Relaxed structures: Amm2 BaTiO3(100) on F-43m BeSe(110)

6 cells of BaTiO3(100) on 5 of BeSe(110), with [01-3] along [1-11]; the film is strained by +1.5% and −4.2% in the plane and +2.2% along its normal. The learned potential PET-MAD placed the film on the substrate, for up to three pairs of terminations. DFT then relaxed up to 6 Å on each side of the interface, with the rest of the substrate held and the rest of the film rigid, and the same atoms of each slab alone.

The interface (30 Ba, 50 Be, 90 O, 50 Se and 30 Ti atoms), relaxed in r2SCAN+rVV10:
250
Lattice="-7.291 5.1555 0 -3.6455 -10.311 0 0 0 51.2" pbc="T T F"
Se -3.643 -9.103 6.582
Se -7.289 -3.948 6.582
Se -3.643 -3.948 6.582
Se -7.289 1.208 6.582
Se -3.643 1.208 6.582
Be -5.466 -8.102 7.13
Be -9.112 -2.946 7.13
Be -5.466 -2.946 7.13
Be -1.821 -2.946 7.13
Be -5.466 2.209 7.13
Be -3.643 -10.3 8.46
Se -9.112 -6.44 8.522
Se -5.467 -6.44 8.522
Be -7.288 -5.144 8.46
Be -3.643 -5.144 8.46
Se -9.112 -1.284 8.522
Se -5.467 -1.284 8.522
Se -1.821 -1.284 8.522
Be -7.288 0.011 8.46
Be -3.643 0.011 8.46
Se -3.645 -9.031 10.329
Se -7.29 -3.875 10.329
Se -3.645 -3.875 10.329
Se -7.29 1.28 10.329
Se -3.645 1.28 10.329
Be -5.467 -7.738 10.351
Be -9.112 -2.582 10.351
Be -5.467 -2.582 10.351
Be -1.821 -2.582 10.351
Be -5.467 2.573 10.351
Se -5.468 -6.444 12.151
Be -7.291 -5.155 12.151
Be -3.646 -5.156 12.151
Se -9.114 -1.289 12.151
Se -5.468 -1.289 12.151
Se -1.823 -1.289 12.151
Be -7.291 0 12.151
Be -3.646 0 12.151
Be 0 0 12.151
Se -5.468 3.867 12.151
Se -3.646 -9.022 13.973
Be -5.468 -7.733 13.973
Se -7.291 -3.867 13.973
Se -3.646 -3.867 13.973
Be -9.114 -2.578 13.973
Be -5.468 -2.578 13.973
Be -1.823 -2.578 13.973
Se -7.291 1.289 13.973
Se -3.646 1.289 13.973
Be -5.468 2.578 13.973
Se -5.468 -6.444 15.796
Be -7.291 -5.155 15.796
Be -3.646 -5.156 15.796
Se -9.114 -1.289 15.796
Se -5.468 -1.289 15.796
Se -1.823 -1.289 15.796
Be -7.291 0 15.796
Be -3.646 0 15.796
Be 0 0 15.796
Se -5.468 3.867 15.796
Se -3.646 -9.022 17.619
Be -5.468 -7.733 17.619
Se -7.291 -3.867 17.619
Se -3.646 -3.867 17.619
Be -9.114 -2.578 17.619
Be -5.468 -2.578 17.619
Be -1.823 -2.578 17.619
Se -7.291 1.289 17.619
Se -3.646 1.289 17.619
Be -5.468 2.578 17.619
Se -5.467 -6.448 19.437
Be -7.291 -5.163 19.424
Be -3.644 -5.163 19.423
Se -9.113 -1.292 19.446
Se -5.469 -1.296 19.448
Se -1.823 -1.292 19.447
Be -7.29 -0.007 19.426
Be -3.65 -0.01 19.42
Se -5.467 3.864 19.445
Be -7.29 5.146 19.421
Se -3.638 -9.01 21.242
Se -3.635 -3.85 21.246
Se -7.287 -3.845 21.25
Se -3.653 1.304 21.239
Be -5.468 -7.727 21.27
Be -9.106 -2.541 21.305
Be -5.456 -2.544 21.315
Be -1.82 -2.542 21.309
Se -7.287 1.305 21.25
Be -5.475 2.615 21.307
Be -7.307 -5.527 22.582
Be -3.631 -5.526 22.586
Be -7.282 -0.377 22.587
Be -3.647 -0.379 22.57
Be -7.306 4.754 22.551
Se -5.468 -6.497 23.123
Se -9.099 -1.342 23.207
Se -5.464 -1.343 23.207
Se -1.833 -1.337 23.203
Se -5.478 3.825 23.201
Ba -7.202 -3.024 26.349
Ba -3.567 -9.929 26.372
Ba -5.371 -6.49 26.435
O -8.048 -5.585 26.449
Ba -1.745 -4.764 26.382
O -4.409 -3.903 26.439
Ba -3.564 -1.335 26.37
O -6.248 -0.431 26.449
O -2.591 1.243 26.441
Ba -5.372 2.123 26.37
O -9.885 -2.2 26.463
O -8.037 2.957 26.458
Ti -2.674 -7.362 28.302
Ti -8.143 -5.625 28.294
Ti -4.501 -3.913 28.294
Ti -0.852 -2.203 28.298
O -8.03 -1.307 28.348
Ti -6.326 -0.473 28.295
Ti -2.681 1.229 28.294
O -6.203 3.854 28.347
O -4.384 -8.192 28.364
O -7.133 -7.324 28.38
O -3.485 -5.604 28.387
O -6.206 -4.735 28.362
O -8.949 -3.882 28.399
O -2.562 -3.027 28.352
O -5.309 -2.164 28.372
O -1.659 -0.451 28.381
O -4.383 0.407 28.356
O -7.129 1.272 28.406
Ba -3.543 -9.922 30.412
Ba -5.366 -6.485 30.413
Ba -1.721 -4.766 30.412
Ba -7.187 -3.046 30.411
Ba -3.544 -1.329 30.411
Ba -5.364 2.11 30.41
O -8.049 -5.612 30.454
O -4.406 -3.89 30.45
O -9.873 -2.173 30.456
O -6.227 -0.459 30.453
O -2.585 1.261 30.451
O -8.052 2.983 30.454
Ti -2.685 -7.368 32.346
Ti -8.153 -5.65 32.346
Ti -4.507 -3.931 32.346
Ti -0.862 -2.213 32.346
Ti -6.33 -0.494 32.346
Ti -2.685 1.224 32.346
O -4.332 -8.168 32.465
O -7.098 -7.299 32.49
O -3.453 -5.581 32.49
O -6.154 -4.731 32.465
O -8.921 -3.862 32.49
O -2.509 -3.013 32.465
O -5.276 -2.144 32.49
O -7.977 -1.294 32.465
O -1.63 -0.425 32.49
O -4.332 0.424 32.465
O -7.098 1.293 32.49
O -6.154 3.861 32.465
Ba -3.533 -9.922 34.44
Ba -5.356 -6.486 34.44
Ba -1.71 -4.767 34.44
Ba -7.178 -3.049 34.44
Ba -3.533 -1.33 34.44
Ba -5.356 2.107 34.44
O -8.04 -5.606 34.554
O -4.394 -3.887 34.554
O -9.863 -2.169 34.554
O -6.217 -0.45 34.554
O -2.572 1.268 34.554
O -8.04 2.986 34.554
Ti -2.685 -7.368 36.403
Ti -8.153 -5.65 36.403
Ti -4.507 -3.931 36.403
Ti -0.862 -2.213 36.403
Ti -6.33 -0.494 36.403
Ti -2.685 1.224 36.403
O -4.332 -8.168 36.523
O -7.098 -7.299 36.548
O -3.453 -5.581 36.548
O -6.154 -4.731 36.523
O -8.921 -3.862 36.548
O -2.509 -3.013 36.523
O -5.276 -2.144 36.548
O -7.977 -1.294 36.523
O -1.63 -0.425 36.548
O -4.332 0.424 36.523
O -7.098 1.293 36.548
O -6.154 3.861 36.523
Ba -3.533 -9.922 38.498
Ba -5.356 -6.486 38.498
Ba -1.71 -4.767 38.498
Ba -7.178 -3.049 38.498
Ba -3.533 -1.33 38.498
Ba -5.356 2.107 38.498
O -8.04 -5.606 38.612
O -4.394 -3.887 38.612
O -9.863 -2.169 38.612
O -6.217 -0.45 38.612
O -2.572 1.268 38.612
O -8.04 2.986 38.612
Ti -2.698 -7.338 40.51
Ti -8.166 -5.62 40.51
Ti -4.521 -3.901 40.51
Ti -0.875 -2.183 40.51
Ti -6.343 -0.464 40.51
Ti -2.698 1.254 40.51
O -4.331 -8.175 40.565
O -7.079 -7.316 40.587
O -3.434 -5.598 40.587
O -6.154 -4.737 40.565
O -8.902 -3.879 40.587
O -2.508 -3.019 40.565
O -5.256 -2.161 40.587
O -7.977 -1.301 40.565
O -1.611 -0.442 40.587
O -4.331 0.418 40.565
O -7.079 1.276 40.587
O -6.154 3.855 40.565
Ba -3.531 -9.911 42.641
Ba -5.354 -6.474 42.641
O -8.023 -5.61 42.6
Ba -1.709 -4.755 42.641
O -4.378 -3.892 42.6
Ba -7.177 -3.037 42.641
O -9.846 -2.173 42.6
Ba -3.531 -1.319 42.641
O -6.2 -0.455 42.6
O -2.555 1.264 42.6
Ba -5.354 2.119 42.641
O -8.023 2.982 42.6
Ti -2.683 -7.339 44.465
Ti -8.151 -5.62 44.465
Ti -4.505 -3.902 44.465
Ti -0.86 -2.183 44.465
Ti -6.328 -0.465 44.465
Ti -2.683 1.254 44.465
O -4.272 -8.166 44.575
O -7.036 -7.315 44.639
O -3.39 -5.597 44.639
O -6.095 -4.729 44.575
O -8.858 -3.878 44.639
O -2.45 -3.01 44.575
O -5.213 -2.16 44.639
O -7.918 -1.292 44.575
O -1.567 -0.441 44.639
O -4.272 0.427 44.575
O -7.036 1.277 44.639
O -6.095 3.864 44.575

The strained slab of Amm2 BaTiO3(100) alone (30 Ba, 90 O and 30 Ti atoms), relaxed in r2SCAN+rVV10:
150
Lattice="-7.291 5.1555 0 -3.6455 -10.311 0 0 0 32" pbc="T T F"
Ba -3.532 -9.918 6.906
Ba -5.355 -6.481 6.906
O -8.057 -5.618 6.898
Ba -1.71 -4.763 6.906
O -4.412 -3.899 6.898
Ba -7.179 -3.044 6.905
O -9.88 -2.181 6.898
Ba -3.532 -1.326 6.906
O -6.234 -0.463 6.898
O -2.589 1.256 6.898
Ba -5.355 2.111 6.906
O -8.058 2.975 6.897
O -4.401 -8.187 8.818
O -7.147 -7.333 8.849
Ti -2.641 -7.348 8.771
Ti -8.108 -5.629 8.77
O -3.502 -5.614 8.849
O -6.224 -4.75 8.818
O -8.97 -3.896 8.849
Ti -4.463 -3.91 8.77
O -2.578 -3.032 8.818
O -5.324 -2.177 8.849
Ti -0.817 -2.192 8.769
O -8.046 -1.314 8.818
Ti -6.286 -0.474 8.77
O -1.679 -0.459 8.849
O -4.4 0.405 8.818
Ti -2.641 1.245 8.77
O -7.147 1.26 8.848
O -6.224 3.842 8.818
Ba -3.535 -9.922 10.878
Ba -5.358 -6.484 10.877
O -8.05 -5.612 10.908
Ba -1.712 -4.766 10.877
O -4.405 -3.894 10.908
Ba -7.181 -3.048 10.878
O -9.873 -2.175 10.907
Ba -3.535 -1.329 10.877
O -6.228 -0.456 10.908
O -2.582 1.262 10.908
Ba -5.358 2.108 10.878
O -8.05 2.98 10.908
Ti -2.682 -7.369 12.806
Ti -8.151 -5.65 12.806
Ti -4.505 -3.932 12.806
Ti -0.86 -2.213 12.806
Ti -6.328 -0.495 12.806
Ti -2.682 1.224 12.806
O -4.33 -8.169 12.925
O -6.152 -4.732 12.925
O -2.507 -3.013 12.925
O -7.975 -1.295 12.925
O -4.33 0.424 12.925
O -6.152 3.861 12.925
O -7.096 -7.3 12.95
O -3.451 -5.581 12.95
O -8.919 -3.863 12.95
O -5.273 -2.144 12.95
O -1.628 -0.426 12.95
O -7.096 1.293 12.95
Ba -3.531 -9.923 14.9
Ba -5.354 -6.486 14.9
Ba -1.708 -4.768 14.9
Ba -7.176 -3.049 14.9
Ba -3.531 -1.331 14.9
Ba -5.354 2.106 14.9
O -8.038 -5.607 15.014
O -4.392 -3.888 15.014
O -9.86 -2.17 15.014
O -6.215 -0.451 15.014
O -2.569 1.267 15.014
O -8.038 2.986 15.014
Ti -2.682 -7.369 16.863
Ti -8.151 -5.65 16.863
Ti -4.505 -3.932 16.863
Ti -0.86 -2.213 16.863
Ti -6.328 -0.495 16.863
Ti -2.682 1.224 16.863
O -4.33 -8.169 16.983
O -7.096 -7.3 17.008
O -3.451 -5.581 17.008
O -6.152 -4.732 16.983
O -8.919 -3.863 17.008
O -2.507 -3.013 16.983
O -5.273 -2.144 17.008
O -7.975 -1.295 16.983
O -1.628 -0.426 17.008
O -4.33 0.424 16.983
O -7.096 1.293 17.008
O -6.152 3.861 16.983
Ba -3.531 -9.923 18.958
Ba -5.354 -6.486 18.958
Ba -1.708 -4.768 18.958
Ba -7.176 -3.049 18.958
Ba -3.531 -1.331 18.958
Ba -5.354 2.106 18.958
O -8.038 -5.607 19.072
O -4.392 -3.888 19.072
O -9.86 -2.17 19.072
O -6.215 -0.451 19.072
O -2.569 1.267 19.072
O -8.038 2.986 19.072
O -4.329 -8.175 21.025
O -7.077 -7.317 21.047
Ti -2.696 -7.339 20.97
Ti -8.164 -5.621 20.97
O -3.432 -5.598 21.047
O -6.152 -4.738 21.025
O -8.9 -3.88 21.047
Ti -4.519 -3.902 20.97
O -2.506 -3.02 21.025
O -5.254 -2.161 21.047
Ti -0.873 -2.184 20.97
O -7.974 -1.301 21.025
Ti -6.341 -0.465 20.97
O -1.609 -0.443 21.047
O -4.329 0.417 21.025
O -7.077 1.276 21.047
Ti -2.696 1.253 20.97
O -6.152 3.854 21.025
Ba -3.529 -9.912 23.101
Ba -5.352 -6.475 23.101
O -8.021 -5.611 23.06
Ba -1.707 -4.756 23.101
O -4.376 -3.893 23.06
Ba -7.175 -3.038 23.101
O -9.844 -2.174 23.06
Ba -3.529 -1.319 23.101
O -6.198 -0.456 23.06
O -2.553 1.263 23.06
Ba -5.352 2.118 23.101
O -8.021 2.982 23.06
Ti -2.68 -7.339 24.925
Ti -8.149 -5.621 24.925
Ti -4.503 -3.902 24.925
Ti -0.858 -2.184 24.925
Ti -6.326 -0.465 24.925
Ti -2.68 1.253 24.925
O -4.27 -8.166 25.035
O -6.093 -4.729 25.035
O -2.447 -3.011 25.035
O -7.916 -1.292 25.035
O -4.27 0.426 25.035
O -6.093 3.863 25.035
O -7.034 -7.316 25.099
O -3.388 -5.598 25.099
O -8.856 -3.879 25.099
O -5.211 -2.16 25.099
O -1.565 -0.442 25.099
O -7.034 1.277 25.099

The interface (30 Ba, 50 Be, 90 O, 50 Se and 30 Ti atoms), relaxed in r2SCAN+rVV10:
250
Lattice="-7.291 5.1555 0 -3.6455 -10.311 0 0 0 51.2" pbc="T T F"
Se -3.643 -9.103 6.849
Se -7.289 -3.948 6.849
Se -3.643 -3.948 6.849
Se -7.289 1.208 6.849
Se -3.643 1.208 6.849
Be -5.466 -8.102 7.397
Be -9.112 -2.946 7.397
Be -5.466 -2.946 7.397
Be -1.821 -2.946 7.397
Be -5.466 2.209 7.397
Be -3.643 -10.3 8.727
Be -7.288 -5.144 8.727
Be -3.643 -5.144 8.727
Be -7.288 0.011 8.727
Be -3.643 0.011 8.727
Se -9.112 -6.44 8.79
Se -5.467 -6.44 8.79
Se -9.112 -1.284 8.79
Se -5.467 -1.284 8.79
Se -1.821 -1.284 8.79
Se -3.645 -9.031 10.597
Be -5.467 -7.738 10.618
Se -7.29 -3.875 10.597
Se -3.645 -3.875 10.597
Be -9.112 -2.582 10.618
Be -5.467 -2.582 10.618
Be -1.821 -2.582 10.618
Se -7.29 1.28 10.597
Se -3.645 1.28 10.597
Be -5.467 2.573 10.618
Se -5.468 -6.444 12.418
Be -7.291 -5.155 12.418
Be -3.646 -5.156 12.418
Se -9.114 -1.289 12.418
Se -5.468 -1.289 12.418
Se -1.823 -1.289 12.418
Be -7.291 0 12.418
Be -3.646 0 12.418
Be 0 0 12.418
Se -5.468 3.867 12.418
Se -3.646 -9.022 14.241
Be -5.468 -7.733 14.241
Se -7.291 -3.867 14.241
Se -3.646 -3.867 14.241
Be -9.114 -2.578 14.241
Be -5.468 -2.578 14.241
Be -1.823 -2.578 14.241
Se -7.291 1.289 14.241
Se -3.646 1.289 14.241
Be -5.468 2.578 14.241
Se -5.468 -6.444 16.064
Be -7.291 -5.155 16.064
Be -3.646 -5.156 16.064
Se -9.114 -1.289 16.064
Se -5.468 -1.289 16.064
Se -1.823 -1.289 16.064
Be -7.291 0 16.064
Be -3.646 0 16.064
Be 0 0 16.064
Se -5.468 3.867 16.064
Se -3.646 -9.022 17.886
Be -5.468 -7.733 17.886
Se -7.291 -3.867 17.886
Se -3.646 -3.867 17.886
Be -9.114 -2.578 17.886
Be -5.468 -2.578 17.886
Be -1.823 -2.578 17.886
Se -7.291 1.289 17.886
Se -3.646 1.289 17.886
Be -5.468 2.578 17.886
Se -5.47 -6.455 19.706
Be -7.291 -5.164 19.683
Be -3.653 -5.154 19.692
Se -9.118 -1.29 19.709
Se -5.469 -1.292 19.719
Se -1.824 -1.294 19.7
Be -7.293 0 19.697
Be -3.645 -0.003 19.696
Se -5.466 3.848 19.717
Be -7.288 5.146 19.69
Se -3.647 -9.016 21.514
Se -7.292 -3.846 21.499
Se -3.653 -3.847 21.53
Se -7.3 1.305 21.531
Se -3.635 1.278 21.544
Be -5.466 -7.716 21.577
Be -9.123 -2.57 21.564
Be -5.489 -2.569 21.578
Be -1.824 -2.556 21.553
Be -5.448 2.571 21.585
Be -7.249 -5.469 22.905
Be -3.663 -5.518 22.907
Be -7.341 -0.294 22.986
Be -3.653 -0.327 23.009
Be -7.274 4.855 22.97
Se -5.467 -6.528 23.444
Se -9.15 -1.387 23.437
Se -1.798 -1.373 23.43
Se -5.512 -1.326 23.449
Se -5.427 3.831 23.419
O -8.851 -4.308 26.242
O -7.012 0.85 26.202
O -4.257 -8.582 26.26
O -7.042 -7.716 26.309
O -3.377 -6.011 26.3
O -6.072 -5.122 26.339
O -2.439 -3.423 26.321
O -7.868 -1.711 26.344
O -4.202 0.023 26.266
Ti -8.18 -6.051 26.408
Ti -9.966 -2.592 26.37
O -5.176 -2.584 26.373
Ti -6.301 -0.881 26.374
O -1.545 -0.845 26.401
Ti -2.646 0.871 26.444
Ti -8.153 2.572 26.419
O -6.126 3.449 26.428
Ti -4.49 -4.305 26.458
Ba -5.32 -6.879 28.242
Ba -7.148 -3.451 28.228
Ba -8.956 -0.028 28.232
Ba -5.322 1.694 28.24
O -7.999 -6.009 28.323
Ba -10.788 -5.163 28.263
O -4.338 -4.315 28.344
O -9.834 -2.599 28.288
Ba -3.491 -1.723 28.252
O -6.166 -0.84 28.31
O -2.542 0.878 28.328
O -8.004 2.529 28.323
O -4.304 -8.573 30.327
O -7.069 -7.722 30.338
Ti -8.119 -6.05 30.309
O -3.416 -6.009 30.333
O -6.122 -5.142 30.327
O -8.892 -4.284 30.335
Ti -4.472 -4.332 30.328
O -2.482 -3.424 30.332
Ti -9.94 -2.613 30.312
O -5.246 -2.568 30.33
O -7.949 -1.704 30.311
Ti -6.296 -0.896 30.302
O -1.599 -0.85 30.327
O -4.3 0.017 30.33
Ti -2.652 0.827 30.336
O -7.067 0.866 30.341
Ti -8.12 2.534 30.317
O -6.126 3.451 30.318
Ba -5.319 -6.896 32.286
Ba -10.787 -5.178 32.286
Ba -7.142 -3.459 32.286
Ba -3.496 -1.741 32.286
Ba -8.965 -0.022 32.286
Ba -5.319 1.696 32.286
O -8.003 -6.017 32.4
O -4.358 -4.298 32.4
O -9.826 -2.58 32.4
O -6.18 -0.861 32.4
O -2.535 0.857 32.4
O -8.003 2.576 32.4
Ti -8.116 -6.061 34.249
Ti -4.471 -4.342 34.249
Ti -9.939 -2.623 34.249
Ti -6.293 -0.905 34.249
Ti -2.648 0.814 34.249
Ti -8.116 2.532 34.249
O -4.295 -8.579 34.368
O -7.062 -7.71 34.393
O -3.416 -5.992 34.393
O -6.118 -5.142 34.368
O -8.884 -4.273 34.393
O -2.472 -3.424 34.368
O -5.239 -2.554 34.393
O -7.941 -1.705 34.368
O -1.593 -0.836 34.393
O -4.295 0.013 34.368
O -7.062 0.882 34.393
O -6.118 3.45 34.368
Ba -5.319 -6.896 36.343
Ba -10.787 -5.178 36.343
Ba -7.142 -3.459 36.343
Ba -3.496 -1.741 36.343
Ba -8.965 -0.022 36.343
Ba -5.319 1.696 36.343
O -8.003 -6.017 36.457
O -4.358 -4.298 36.457
O -9.826 -2.58 36.457
O -6.18 -0.861 36.457
O -2.535 0.857 36.457
O -8.003 2.576 36.457
Ti -8.116 -6.061 38.306
Ti -4.471 -4.342 38.306
Ti -9.939 -2.623 38.306
Ti -6.293 -0.905 38.306
Ti -2.648 0.814 38.306
Ti -8.116 2.532 38.306
O -4.295 -8.579 38.426
O -6.118 -5.142 38.426
O -2.472 -3.424 38.426
O -7.941 -1.705 38.426
O -4.295 0.013 38.426
O -6.118 3.45 38.426
O -7.062 -7.71 38.451
O -3.416 -5.992 38.451
O -8.884 -4.273 38.451
O -5.239 -2.554 38.451
O -1.593 -0.836 38.451
O -7.062 0.882 38.451
Ba -5.314 -6.889 40.395
O -7.989 -6.014 40.437
Ba -10.782 -5.17 40.395
O -4.343 -4.295 40.437
Ba -7.136 -3.451 40.395
O -9.811 -2.577 40.437
Ba -3.491 -1.733 40.395
O -6.166 -0.859 40.437
Ba -8.959 -0.014 40.395
O -2.52 0.86 40.437
Ba -5.314 1.704 40.395
O -7.989 2.579 40.437
O -7.065 -7.722 42.449
Ti -8.089 -6.039 42.431
O -3.42 -6.003 42.449
O -8.888 -4.285 42.449
Ti -4.444 -4.321 42.431
Ti -9.912 -2.602 42.431
O -5.242 -2.566 42.449
Ti -6.266 -0.884 42.431
O -1.597 -0.848 42.449
Ti -2.621 0.835 42.431
O -7.065 0.871 42.449
Ti -8.089 2.553 42.431
O -4.32 -8.581 42.455
O -6.143 -5.144 42.455
O -2.498 -3.425 42.455
O -7.966 -1.707 42.455
O -4.32 0.012 42.455
O -6.143 3.449 42.455
Ba -5.327 -6.887 44.344
Ba -10.796 -5.169 44.344
Ba -7.15 -3.45 44.344
Ba -3.505 -1.732 44.344
Ba -8.973 -0.013 44.344
Ba -5.327 1.705 44.344
O -7.977 -6.014 44.384
O -4.332 -4.296 44.384
O -9.8 -2.577 44.384
O -6.154 -0.859 44.384
O -2.509 0.86 44.384
O -7.977 2.578 44.384

The strained slab of Amm2 BaTiO3(100) alone (30 Ba, 90 O and 30 Ti atoms), relaxed in r2SCAN+rVV10:
150
Lattice="-7.291 5.1555 0 -3.6455 -10.311 0 0 0 32" pbc="T T F"
O -4.236 -8.575 6.996
O -7.005 -7.729 6.957
O -3.36 -6.011 6.957
O -6.059 -5.138 6.996
O -8.828 -4.293 6.957
O -2.413 -3.42 6.996
O -5.182 -2.574 6.957
O -7.882 -1.701 6.996
O -1.537 -0.856 6.957
O -4.236 0.017 6.996
O -7.005 0.863 6.957
O -6.059 3.454 6.996
Ti -8.126 -6.032 7.091
Ti -4.48 -4.314 7.091
Ti -9.948 -2.595 7.091
Ti -6.303 -0.877 7.091
Ti -2.658 0.842 7.091
Ti -8.126 2.56 7.091
Ba -5.308 -6.89 8.905
Ba -10.776 -5.171 8.905
Ba -7.13 -3.453 8.905
Ba -3.485 -1.734 8.905
Ba -8.953 -0.016 8.905
Ba -5.308 1.703 8.905
O -7.991 -6.022 8.987
O -4.345 -4.303 8.987
O -9.813 -2.585 8.987
O -6.168 -0.867 8.987
O -2.522 0.852 8.988
O -7.991 2.571 8.987
O -4.292 -8.578 10.996
O -7.057 -7.724 11.004
Ti -8.109 -6.051 10.992
O -3.411 -6.006 11.004
O -6.115 -5.141 10.996
O -8.88 -4.287 11.004
Ti -4.463 -4.332 10.992
O -2.47 -3.423 10.996
Ti -9.931 -2.614 10.992
O -5.234 -2.569 11.004
O -7.938 -1.704 10.996
Ti -6.286 -0.895 10.992
O -1.589 -0.85 11.004
O -4.292 0.014 10.996
Ti -2.64 0.823 10.992
O -7.057 0.868 11.004
Ti -8.109 2.541 10.992
O -6.115 3.451 10.996
Ba -5.309 -6.897 12.957
Ba -10.777 -5.178 12.957
Ba -7.132 -3.46 12.957
Ba -3.486 -1.741 12.957
Ba -8.955 -0.023 12.957
Ba -5.309 1.696 12.957
O -7.993 -6.017 13.07
O -4.348 -4.299 13.07
O -9.816 -2.58 13.07
O -6.17 -0.862 13.07
O -2.525 0.857 13.07
O -7.993 2.575 13.07
Ti -8.106 -6.061 14.919
Ti -4.461 -4.342 14.919
Ti -9.929 -2.624 14.919
Ti -6.283 -0.905 14.919
Ti -2.638 0.813 14.919
Ti -8.106 2.532 14.919
O -4.285 -8.579 15.039
O -6.108 -5.143 15.039
O -2.462 -3.424 15.039
O -7.931 -1.706 15.039
O -4.285 0.013 15.039
O -6.108 3.45 15.039
O -7.052 -7.71 15.064
O -3.406 -5.992 15.064
O -8.874 -4.273 15.064
O -5.229 -2.555 15.064
O -1.583 -0.836 15.064
O -7.052 0.882 15.064
Ba -5.309 -6.897 17.014
Ba -10.777 -5.178 17.014
Ba -7.132 -3.46 17.014
Ba -3.486 -1.741 17.014
Ba -8.955 -0.023 17.014
Ba -5.309 1.696 17.014
O -7.993 -6.017 17.128
O -4.348 -4.299 17.128
O -9.816 -2.58 17.128
O -6.17 -0.862 17.128
O -2.525 0.857 17.128
O -7.993 2.575 17.128
Ti -8.106 -6.061 18.977
Ti -4.461 -4.342 18.977
Ti -9.929 -2.624 18.977
Ti -6.283 -0.905 18.977
Ti -2.638 0.813 18.977
Ti -8.106 2.532 18.977
O -4.285 -8.579 19.096
O -7.052 -7.71 19.121
O -3.406 -5.992 19.121
O -6.108 -5.143 19.096
O -8.874 -4.273 19.121
O -2.462 -3.424 19.096
O -5.229 -2.555 19.121
O -7.931 -1.706 19.096
O -1.583 -0.836 19.121
O -4.285 0.013 19.096
O -7.052 0.882 19.121
O -6.108 3.45 19.096
Ba -5.304 -6.889 21.066
O -7.979 -6.014 21.107
Ba -10.772 -5.17 21.066
O -4.333 -4.296 21.107
Ba -7.127 -3.452 21.066
O -9.801 -2.577 21.107
Ba -3.481 -1.733 21.066
O -6.156 -0.859 21.107
Ba -8.949 -0.015 21.066
O -2.51 0.86 21.107
Ba -5.304 1.704 21.066
O -7.979 2.578 21.107
O -4.31 -8.581 23.125
O -7.055 -7.722 23.12
Ti -8.079 -6.04 23.101
O -3.41 -6.003 23.12
O -6.133 -5.144 23.125
O -8.878 -4.285 23.12
Ti -4.434 -4.321 23.101
O -2.487 -3.426 23.125
Ti -9.902 -2.603 23.101
O -5.232 -2.567 23.12
O -7.956 -1.707 23.125
Ti -6.256 -0.884 23.101
O -1.587 -0.848 23.12
O -4.31 0.011 23.125
Ti -2.611 0.834 23.101
O -7.055 0.87 23.12
Ti -8.079 2.553 23.101
O -6.133 3.448 23.125
Ba -5.317 -6.888 25.014
Ba -10.786 -5.169 25.014
Ba -7.14 -3.451 25.014
Ba -3.495 -1.732 25.014
Ba -8.963 -0.014 25.014
Ba -5.317 1.705 25.014
O -7.967 -6.015 25.055
O -4.322 -4.296 25.055
O -9.79 -2.578 25.055
O -6.144 -0.859 25.055
O -2.499 0.859 25.055
O -7.967 2.578 25.055
